Relaxed surfaces of Zr4CN3 (Pm-3m)

Miller indices refer to the conventional cell with roughly a = 4.6 Å. A slab's termination, or an adsorbate's site, needn't be the most stable one. Unless it was free, the lattice is the bulk crystal's, which may come from another functional.

A (100) slab (2 C, 6 N and 8 Zr atoms), relaxed in RPBE with the first 8 atoms held:
16
Lattice="4.6469 0 0 0 4.6469 0 0 0 21.9704" pbc="T T F"
C 0 0 6.162
N 2.323 2.323 6.308
Zr 2.323 0 6.363
Zr 0 2.323 6.363
Zr 0 0 8.573
N 2.323 0 8.573
N 0 2.323 8.573
Zr 2.323 2.323 8.573
Zr 2.323 0 10.848
Zr 0 2.323 10.848
N 2.323 2.323 10.935
C 0 0 10.959
Zr 0 0 13.116
Zr 2.323 2.323 13.074
N 2.323 0 13.245
N 0 2.323 13.245

A (100) slab (2 C, 6 N and 8 Zr atoms), relaxed in RPBE with the first 8 atoms held:
16
Lattice="4.6469 0 0 0 4.6469 0 0 0 21.9704" pbc="T T F"
N 2.323 0 6.219
N 0 2.323 6.219
Zr 0 0 6.363
Zr 2.323 2.323 6.394
C 0 0 8.573
Zr 2.323 0 8.573
Zr 0 2.323 8.573
N 2.323 2.323 8.573
Zr 2.323 2.323 10.825
Zr 0 0 10.867
N 2.323 0 10.961
N 0 2.323 10.961
Zr 2.323 0 13.115
Zr 0 2.323 13.115
N 2.323 2.323 13.131
C 0 0 13.331

A (100) slab with H added as an adsorbate (4 C, 1 H, 12 N and 16 Zr atoms), relaxed in RPBE with the first 16 atoms held:
33
Lattice="4.6469 4.6469 0 -4.6469 4.6469 0 0 0 21.9704" pbc="T T F"
C 0 0 6.162
C 0 4.647 6.162
N -2.323 2.323 6.308
N 2.323 2.323 6.308
Zr 0 2.323 6.363
Zr -2.323 4.647 6.363
Zr 2.323 4.647 6.363
Zr 0 6.97 6.363
Zr 0 0 8.573
Zr -2.323 2.323 8.573
N 0 2.323 8.573
Zr 2.323 2.323 8.573
N -2.323 4.647 8.573
Zr 0 4.647 8.573
N 2.323 4.647 8.573
N 0 6.97 8.573
Zr 0.029 2.324 10.854
N 2.323 2.323 10.934
Zr 2.324 4.618 10.854
Zr -2.323 4.676 10.854
Zr -0.029 6.97 10.854
C 0 0 10.968
N -2.323 2.324 10.959
C 0 4.647 10.968
Zr -2.323 2.324 13.07
Zr 0.001 4.648 13.131
Zr 4.646 4.646 13.131
N -0.018 2.324 13.208
N -2.323 4.628 13.208
N 2.324 4.665 13.208
N 0.018 6.971 13.208
Zr 2.323 2.323 13.32
H 2.321 2.321 15.255

A (100) slab with H added as an adsorbate (4 C, 1 H, 12 N and 16 Zr atoms), relaxed in RPBE with the first 16 atoms held:
33
Lattice="4.6469 4.6469 0 -4.6469 4.6469 0 0 0 21.9704" pbc="T T F"
N 0 2.323 6.219
N -2.323 4.647 6.219
N 2.323 4.647 6.219
N 0 6.97 6.219
Zr 0 0 6.363
Zr -2.323 2.323 6.394
Zr 2.323 2.323 6.394
Zr 0 4.647 6.363
C 0 0 8.573
N -2.323 2.323 8.573
Zr 0 2.323 8.573
N 2.323 2.323 8.573
Zr -2.323 4.647 8.573
C 0 4.647 8.573
Zr 2.323 4.647 8.573
Zr 0 6.97 8.573
Zr -2.327 2.327 10.814
Zr -2.323 6.97 10.812
Zr -0.002 0.002 10.866
N -2.323 4.651 10.95
Zr -0.004 4.651 10.858
N -0.004 6.97 10.95
N 0.001 2.327 10.959
N 2.32 4.646 10.959
N -2.318 2.318 13.116
N 2.323 2.323 13.119
Zr 0.005 2.369 13.094
Zr -2.299 4.64 13.101
Zr 2.278 4.642 13.094
Zr 0.007 6.946 13.101
C 0 4.647 13.337
C -4.629 4.629 13.509
H -0.357 0.357 14.521
